Relaxed surfaces of HfCoNi (Imma)

Miller indices refer to the conventional cell with roughly a = 4.8 Å, b = 4.8 Å, c = 6.9 Å. A slab's termination, or an adsorbate's site, needn't be the most stable one. Unless it was free, the lattice is the bulk crystal's, which may come from another functional.

A (101) slab (8 Co, 8 Hf and 8 Ni atoms, net moment 1.5 μB), relaxed in r2SCAN with the first 12 atoms held:
24
Lattice="4.8835 0 0 -2.5584 4.1597 0 0 0 29.4882" pbc="T T F"
Hf 1.378 3.324 11.479
Ni -1.002 1.925 11.995
Hf 1.501 0.526 12.512
Co 3.957 0.523 13.995
Co 0.232 2.595 13.995
Ni 2.673 2.601 13.991
Hf 1.519 0.516 15.493
Ni 1.462 3.277 15.992
Hf -0.92 1.879 16.491
Co 1.525 1.872 17.989
Co -2.191 3.959 17.989
Ni 0.251 3.954 17.994
Hf -1.038 1.945 7.6
Ni 1.459 0.549 7.955
Hf 1.424 3.299 8.583
Ni 0.224 1.24 9.98
Co 2.673 1.241 9.972
Co -1.053 3.313 9.972
Hf -0.9 1.868 19.481
Ni 1.605 0.468 19.949
Hf 1.548 3.229 20.695
Co 2.865 1.108 21.866
Ni 0.383 1.151 21.853
Co -0.839 3.218 21.866

A (101) slab with C added as an adsorbate (1 C, 16 Co, 16 Hf and 16 Ni atoms, net moment 2.3 μB), relaxed in r2SCAN with the first 36 atoms held:
49
Lattice="4.8835 0 0 -0.2333 8.3194 0 0 0 29.4882" pbc="T T F"
Co 2.865 1.108 6.373
Ni 0.383 1.151 6.385
Co 4.045 3.218 6.373
Co 0.307 5.268 6.373
Ni 2.708 5.311 6.385
Co 1.486 7.378 6.373
Hf 1.548 3.229 7.543
Hf 3.873 7.389 7.543
Ni 1.605 0.468 8.289
Ni 3.93 4.628 8.289
Hf 3.984 1.868 8.757
Hf 1.425 6.027 8.757
Co 1.525 1.872 10.249
Ni 0.251 3.954 10.245
Co 2.692 3.959 10.249
Co 3.85 6.032 10.249
Co 0.134 8.119 10.249
Ni 2.577 8.114 10.245
Hf 3.964 1.879 11.747
Hf 1.405 6.039 11.747
Ni 1.462 3.277 12.246
Ni 3.787 7.437 12.246
Hf 1.519 0.516 12.745
Hf 3.844 4.676 12.745
Co 3.957 0.523 14.243
Co 0.232 2.595 14.243
Ni 2.673 2.601 14.248
Co 1.399 4.682 14.243
Ni 0.114 6.76 14.248
Co 2.557 6.755 14.243
Hf 1.501 0.526 15.726
Hf 3.826 4.685 15.726
Ni 3.881 1.925 16.243
Ni 1.323 6.085 16.243
Hf 1.378 3.324 16.759
Hf 3.703 7.484 16.759
Ni 0.187 1.238 18.231
Co 2.632 1.273 18.256
Co 3.826 3.305 18.27
Co 0.183 5.323 18.274
Ni 2.591 5.403 18.263
Co 1.342 7.484 18.25
Hf 1.4 3.353 19.678
Hf 3.986 7.292 19.654
Ni 1.29 0.673 20.273
Ni 3.763 4.638 20.305
Hf 3.809 1.754 20.674
Hf 1.602 6.153 20.841
C 2.496 8.132 21.011

A (101) slab (16 Co, 16 Hf and 16 Ni atoms, net moment 3 μB), relaxed in r2SCAN with the first 36 atoms held:
48
Lattice="4.8835 0 0 -0.2333 8.3194 0 0 0 29.4882" pbc="T T F"
Co 2.865 1.108 6.373
Ni 0.383 1.151 6.385
Co 4.045 3.218 6.373
Co 0.307 5.268 6.373
Ni 2.708 5.311 6.385
Co 1.486 7.378 6.373
Hf 1.548 3.229 7.543
Hf 3.873 7.389 7.543
Ni 1.605 0.468 8.289
Ni 3.93 4.628 8.289
Hf 3.984 1.868 8.757
Hf 1.425 6.027 8.757
Co 1.525 1.872 10.249
Ni 0.251 3.954 10.245
Co 2.692 3.959 10.249
Co 3.85 6.032 10.249
Co 0.134 8.119 10.249
Ni 2.577 8.114 10.245
Hf 3.964 1.879 11.747
Hf 1.405 6.039 11.747
Ni 1.462 3.277 12.246
Ni 3.787 7.437 12.246
Hf 1.519 0.516 12.745
Hf 3.844 4.676 12.745
Co 3.957 0.523 14.243
Co 0.232 2.595 14.243
Ni 2.673 2.601 14.248
Co 1.399 4.682 14.243
Ni 0.114 6.76 14.248
Co 2.557 6.755 14.243
Hf 1.501 0.526 15.726
Hf 3.826 4.685 15.726
Ni 3.881 1.925 16.243
Ni 1.323 6.085 16.243
Hf 1.378 3.324 16.759
Hf 3.703 7.484 16.759
Ni 0.23 1.238 18.256
Co 2.678 1.242 18.267
Co 3.836 3.313 18.268
Co 0.12 5.399 18.267
Ni 2.554 5.396 18.254
Co 1.283 7.473 18.265
Hf 1.425 3.3 19.656
Hf 3.776 7.449 19.652
Ni 1.469 0.55 20.281
Ni 3.785 4.713 20.284
Hf 3.842 1.937 20.633
Hf 1.311 6.109 20.638
